Relaxed surfaces of Zr3Cu4Si4 (Immm)

Miller indices refer to the conventional cell with roughly a = 3.9 Å, b = 6.4 Å, c = 13.1 Å. A slab's termination, or an adsorbate's site, needn't be the most stable one. Unless it was free, the lattice is the bulk crystal's, which may come from another functional.

A (121) slab with C added as an adsorbate (1 C, 12 Cu, 12 Si and 9 Zr atoms), relaxed in RPBE with the first 17 atoms held:
34
Lattice="7.6207 0 0 -2.8043 9.0385 0 0 0 21.3341" pbc="T T F"
Cu 1.781 7.983 6.38
Si 5.051 1.236 6.523
Si 1.258 2.504 6.576
Cu 6.568 3.092 6.718
Zr 0.828 5.153 6.921
Cu 5.666 5.704 6.934
Zr 7.445 0.025 7.103
Si 3.386 6.415 7.064
Cu 2.788 0.84 7.167
Zr 3.735 3.571 7.362
Si -0.475 7.543 7.364
Cu 5.682 1.9 8.78
Si 6.214 4.262 8.919
Si 2.406 5.412 9.088
Zr 1.995 8.226 9.131
Zr 1.033 2.933 9.417
Cu 0.109 6.083 9.443
Cu -0.851 8.817 9.369
Zr 4.893 6.675 9.718
Si 7.289 0.475 9.785
Si 3.477 1.589 9.961
Cu 3.981 3.964 10.072
Cu -0.763 4.941 11.52
Si -0.24 7.267 11.455
Zr 5.738 2.141 11.586
Zr 2.229 5.868 11.701
Si 3.678 8.401 11.787
Zr 1.508 0.779 11.913
C 3.657 1.428 11.985
Cu 1.45 8.652 12.123
Si 0.732 3.364 12.242
Si 4.662 4.744 12.286
Cu 3.011 3.196 12.421
Cu 5.277 6.94 12.511

A (121) slab with C added as an adsorbate (1 C, 12 Cu, 12 Si and 9 Zr atoms), relaxed in RPBE with the first 17 atoms held:
34
Lattice="7.6207 0 0 -2.8043 9.0385 0 0 0 21.3341" pbc="T T F"
Cu 1.781 7.983 6.38
Si 5.051 1.236 6.523
Si 1.258 2.504 6.576
Cu 6.568 3.092 6.718
Zr 0.828 5.153 6.921
Cu 5.666 5.704 6.934
Zr 7.445 0.025 7.103
Si 3.386 6.415 7.064
Cu 2.788 0.84 7.167
Zr 3.735 3.571 7.362
Si -0.475 7.543 7.364
Cu 5.682 1.9 8.78
Si 6.214 4.262 8.919
Si 2.406 5.412 9.088
Zr 1.995 8.226 9.131
Zr 1.033 2.933 9.417
Cu 0.109 6.083 9.443
Cu -0.846 8.844 9.402
Zr 4.923 6.681 9.633
Si 7.278 0.444 9.752
Si 3.469 1.663 9.821
Cu 4.032 3.996 10.037
Zr 6.007 2.408 11.45
Si -0.101 7.477 11.496
C 1.813 7.82 11.589
Cu -0.631 5.144 11.712
Zr 2.29 5.743 11.716
Zr 1.178 0.77 11.949
Si 3.523 8.538 11.887
Cu 3.963 0.569 11.986
Cu 3.132 2.871 12.132
Si 0.818 3.398 12.283
Si 4.732 4.699 12.273
Cu 5.213 7.002 12.442

A (121) slab (12 Cu, 12 Si and 9 Zr atoms), relaxed in RPBE with the first 17 atoms held:
33
Lattice="7.6207 0 0 -2.8043 9.0385 0 0 0 21.3341" pbc="T T F"
Cu 1.781 7.983 6.38
Si 5.051 1.236 6.523
Si 1.258 2.504 6.576
Cu 6.568 3.092 6.718
Zr 0.828 5.153 6.921
Cu 5.666 5.704 6.934
Zr 7.445 0.025 7.103
Si 3.386 6.415 7.064
Cu 2.788 0.84 7.167
Zr 3.735 3.571 7.362
Si -0.475 7.543 7.364
Cu 5.682 1.9 8.78
Si 6.214 4.262 8.919
Si 2.406 5.412 9.088
Zr 1.995 8.226 9.131
Zr 1.033 2.933 9.417
Cu 0.109 6.083 9.443
Cu -0.847 8.823 9.39
Si 7.279 0.454 9.749
Zr 4.884 6.677 9.699
Si 3.472 1.607 9.911
Cu 4.004 3.967 10.053
Zr 5.954 2.294 11.473
Si -0.265 7.36 11.473
Cu -0.723 5.025 11.661
Zr 2.239 5.845 11.732
Si 3.496 8.488 11.771
Cu 4.02 0.162 11.896
Zr 1.24 0.716 11.912
Cu 3.118 2.777 12.116
Si 0.808 3.364 12.257
Si 4.633 4.633 12.306
Cu 5.106 6.923 12.449
